Relaxed structures from a DFT study of these cases:
- Mo(CO)6 adsorbed on β-Si3N4(0001) with 6.0 Cl and 6.0 NH per nm²
- the reaction Mo(CO)6 → Mo(CO)5* + CO on β-Si3N4(0001) with 6.0 Cl and 6.0 NH per nm²

They can include metastable forms and reference structures, such as a clean host or a free molecule. Learned potentials proposed many of the starting structures, and made any amorphous part.

A slab (C5Cl9H27MoN60O5Si45), relaxed in r2SCAN+rVV10 with the first 60 atoms held:
152
Lattice="13.1581 0 0 -6.5791 11.3953 0 0 0 30" pbc="T T F"
H 10.907 0.976 6
H 6.859 1.361 6
H 1.971 1.461 6
H 4.328 4.775 6
H 0.28 5.159 6
H 8.55 5.26 6
H -2.251 8.573 6
H 6.859 8.958 6
H 1.971 9.058 6
H 4.546 1.866 6.36
H -0.657 2.727 6.36
H 9.268 3.005 6.359
H -2.033 5.664 6.36
H 5.922 6.525 6.36
H 2.69 6.803 6.359
H 4.546 9.463 6.36
H -0.657 10.323 6.36
H -3.89 10.602 6.359
N 8.772 0 7.197
Si 10.487 0.212 7.197
Si 7.731 1.378 7.197
Si 1.52 2.207 7.197
N -0.203 2.392 7.197
N 4.609 2.426 7.197
N 8.752 2.779 7.197
N 2.193 3.798 7.197
Si 3.908 4.011 7.197
Si 1.152 5.177 7.197
Si 8.099 6.006 7.197
N -1.97 6.225 7.197
N 6.376 6.19 7.197
N 2.173 6.577 7.197
N -4.386 7.597 7.197
Si -2.672 7.809 7.197
Si 7.731 8.975 7.197
Si 1.52 9.804 7.197
N -0.203 9.989 7.197
N 4.609 10.023 7.197
N -4.406 10.375 7.197
N 4.386 0 8.649
N 10.985 1.02 8.649
N 1.97 1.372 8.649
N 6.782 1.406 8.649
Si 5.059 1.591 8.649
Si -1.152 2.42 8.649
Si 9.251 3.586 8.649
N -2.193 3.798 8.649
N 4.406 4.818 8.649
N 0.203 5.205 8.649
N 8.549 5.171 8.649
Si -1.52 5.39 8.649
Si 5.427 6.218 8.649
Si 2.672 7.384 8.649
N 4.386 7.597 8.649
N -2.173 8.617 8.649
N 1.97 8.969 8.649
N 6.782 9.003 8.649
Si 5.059 9.188 8.649
Si -1.152 10.017 8.649
Si -3.908 11.183 8.649
N 8.772 0 10.104
Si 10.489 0.205 10.099
Si 7.736 1.384 10.098
Si 1.513 2.209 10.099
N -0.214 2.389 10.097
N 4.618 2.42 10.097
N 8.752 2.792 10.097
N 2.193 3.799 10.104
Si 3.909 4.003 10.098
Si 1.156 5.182 10.099
Si 8.09 6.008 10.096
N -1.966 6.215 10.098
N 6.363 6.186 10.1
N 2.176 6.588 10.098
N 8.771 7.597 10.109
Si -2.67 7.803 10.099
Si 7.735 8.982 10.099
Si 1.513 9.806 10.099
N -0.214 9.984 10.097
N 4.618 10.015 10.098
N -4.402 10.386 10.097
N 1.984 1.383 11.549
N 4.391 0.001 11.641
N 10.969 1.024 11.551
N 6.788 1.396 11.55
Si 5.071 1.588 11.556
Si -1.159 2.411 11.558
Si 9.249 3.594 11.557
N 10.964 3.796 11.646
N 4.389 4.822 11.551
N 0.205 5.188 11.551
N 8.556 5.181 11.554
Si -1.511 5.384 11.557
Si 5.413 6.21 11.558
Si 2.667 7.395 11.559
N 4.385 7.597 11.648
N -2.192 8.622 11.551
N 1.982 8.98 11.551
N 6.788 8.989 11.553
Si 5.069 9.185 11.559
Si -1.159 10.009 11.557
Si -3.903 11.196 11.553
N -0.141 2.389 12.921
N 4.576 2.476 12.92
N 8.727 2.722 12.923
N 6.429 6.196 12.931
N -2.014 6.273 12.92
N 2.141 6.521 12.923
N -0.14 9.991 12.921
N 4.576 10.075 12.923
N -4.42 10.323 12.918
Si 10.465 0.219 12.994
Si 7.734 1.354 12.994
Si 1.538 2.218 12.995
Si 3.883 4.014 12.993
Si 1.155 5.152 12.994
Si 8.105 6.039 12.976
Si -2.69 7.819 12.996
Si 7.737 8.968 12.996
Si 1.538 9.818 12.997
N 8.773 0 13.058
N 2.19 3.796 13.055
N -4.389 7.602 13.078
H 4.584 1.953 13.786
H -0.598 2.643 13.788
H 9.253 2.917 13.765
H -1.945 5.768 13.795
H 5.974 6.485 13.788
H 2.592 6.79 13.789
H 4.559 9.542 13.784
H -0.597 10.258 13.785
H -3.978 10.599 13.785
Cl 10.962 1.105 14.795
Cl 2.048 1.348 14.795
Cl 6.724 1.352 14.792
Cl 4.382 4.886 14.792
Cl 0.14 5.144 14.795
Cl 8.635 5.101 14.791
Cl -2.174 8.684 14.793
Cl 2.053 8.945 14.794
Cl 6.728 8.997 14.79
C 6.056 6.68 17.037
O 5.051 7.231 16.986
Mo 7.818 5.705 17.34
C 6.761 3.954 17.423
C 8.752 7.526 17.423
O 6.127 3.012 17.563
O -3.942 8.561 17.576
C 9.563 4.732 17.817
O 10.52 4.192 18.133
C 7.471 5.899 19.244
O 7.27 6.01 20.372

A slab (C5Cl9H27MoN60O5Si45), relaxed in r2SCAN+rVV10 with the first 60 atoms held:
152
Lattice="13.1581 0 0 -6.5791 11.3953 0 0 0 30" pbc="T T F"
H 10.907 0.976 6
H 6.859 1.361 6
H 1.971 1.461 6
H 4.328 4.775 6
H 0.28 5.159 6
H 8.55 5.26 6
H -2.251 8.573 6
H 6.859 8.958 6
H 1.971 9.058 6
H 4.546 1.866 6.36
H -0.657 2.727 6.36
H 9.268 3.005 6.359
H -2.033 5.664 6.36
H 5.922 6.525 6.36
H 2.69 6.803 6.359
H 4.546 9.463 6.36
H -0.657 10.323 6.36
H -3.89 10.602 6.359
N 8.772 0 7.197
Si 10.487 0.212 7.197
Si 7.731 1.378 7.197
Si 1.52 2.207 7.197
N -0.203 2.392 7.197
N 4.609 2.426 7.197
N 8.752 2.779 7.197
N 2.193 3.798 7.197
Si 3.908 4.011 7.197
Si 1.152 5.177 7.197
Si 8.099 6.006 7.197
N -1.97 6.225 7.197
N 6.376 6.19 7.197
N 2.173 6.577 7.197
N -4.386 7.597 7.197
Si -2.672 7.809 7.197
Si 7.731 8.975 7.197
Si 1.52 9.804 7.197
N -0.203 9.989 7.197
N 4.609 10.023 7.197
N -4.406 10.375 7.197
N 4.386 0 8.649
N 10.985 1.02 8.649
N 1.97 1.372 8.649
N 6.782 1.406 8.649
Si 5.059 1.591 8.649
Si -1.152 2.42 8.649
Si 9.251 3.586 8.649
N -2.193 3.798 8.649
N 4.406 4.818 8.649
N 0.203 5.205 8.649
N 8.549 5.171 8.649
Si -1.52 5.39 8.649
Si 5.427 6.218 8.649
Si 2.672 7.384 8.649
N 4.386 7.597 8.649
N -2.173 8.617 8.649
N 1.97 8.969 8.649
N 6.782 9.003 8.649
Si 5.059 9.188 8.649
Si -1.152 10.017 8.649
Si -3.908 11.183 8.649
N 8.772 0 10.105
Si 10.489 0.205 10.099
Si 7.736 1.384 10.098
Si 1.513 2.209 10.099
N -0.214 2.389 10.097
N 4.617 2.419 10.097
N 8.753 2.792 10.097
N 2.193 3.799 10.104
Si 3.909 4.003 10.098
Si 1.156 5.183 10.099
Si 8.09 6.009 10.096
N -1.965 6.216 10.098
N 6.364 6.187 10.1
N 2.176 6.588 10.098
N -4.387 7.597 10.11
Si -2.669 7.803 10.099
Si 7.735 8.983 10.099
Si 1.513 9.806 10.099
N -0.214 9.984 10.097
N 4.618 10.015 10.098
N -4.402 10.386 10.097
N 1.983 1.383 11.55
N 4.389 0 11.641
N 10.969 1.024 11.55
N 6.787 1.397 11.55
Si 5.07 1.588 11.556
Si -1.159 2.411 11.557
Si 9.25 3.594 11.556
N 10.964 3.796 11.646
N 4.39 4.821 11.551
N 0.205 5.188 11.551
N 8.557 5.182 11.553
Si -1.51 5.384 11.557
Si 5.414 6.21 11.558
Si 2.667 7.395 11.56
N 4.385 7.597 11.648
N -2.191 8.622 11.551
N 1.982 8.98 11.551
N 6.787 8.989 11.553
Si 5.069 9.185 11.558
Si -1.159 10.01 11.557
Si -3.905 11.196 11.555
N -0.141 2.391 12.921
N 4.575 2.475 12.92
N 8.727 2.723 12.922
N 6.431 6.197 12.929
N -2.014 6.272 12.919
N 2.142 6.521 12.924
N -0.14 9.994 12.92
N 4.573 10.075 12.921
N -4.423 10.322 12.92
Si 10.464 0.219 12.993
Si 7.733 1.355 12.994
Si 1.538 2.219 12.995
Si 3.884 4.014 12.994
Si 1.155 5.152 12.995
Si 8.107 6.04 12.975
Si -2.689 7.819 12.996
Si 7.735 8.968 12.996
Si 1.538 9.819 12.996
N 8.772 0.001 13.059
N 2.191 3.797 13.057
N -4.388 7.603 13.082
H 4.581 1.95 13.785
H -0.598 2.648 13.787
H 9.257 2.914 13.763
H -1.946 5.768 13.794
H 5.976 6.486 13.787
H 2.593 6.789 13.79
H 4.554 9.542 13.782
H -0.596 10.264 13.783
H -3.979 10.597 13.787
Cl 10.963 1.105 14.794
Cl 2.045 1.346 14.795
Cl 6.724 1.356 14.794
Cl 4.39 4.884 14.793
Cl 0.139 5.145 14.796
Cl 8.637 5.095 14.785
Cl -2.164 8.683 14.79
Cl 2.051 8.945 14.794
Cl 6.714 8.99 14.785
O 5.131 7.096 17.04
C 6.173 6.62 17.087
Mo 8.034 5.832 17.343
C -4.408 7.746 17.327
O -4.066 8.832 17.443
C 7.193 3.973 17.551
O 6.682 2.969 17.749
C 9.925 5.119 17.71
O -2.176 4.746 17.938
C 7.776 6.065 19.259
O 7.624 6.199 20.392
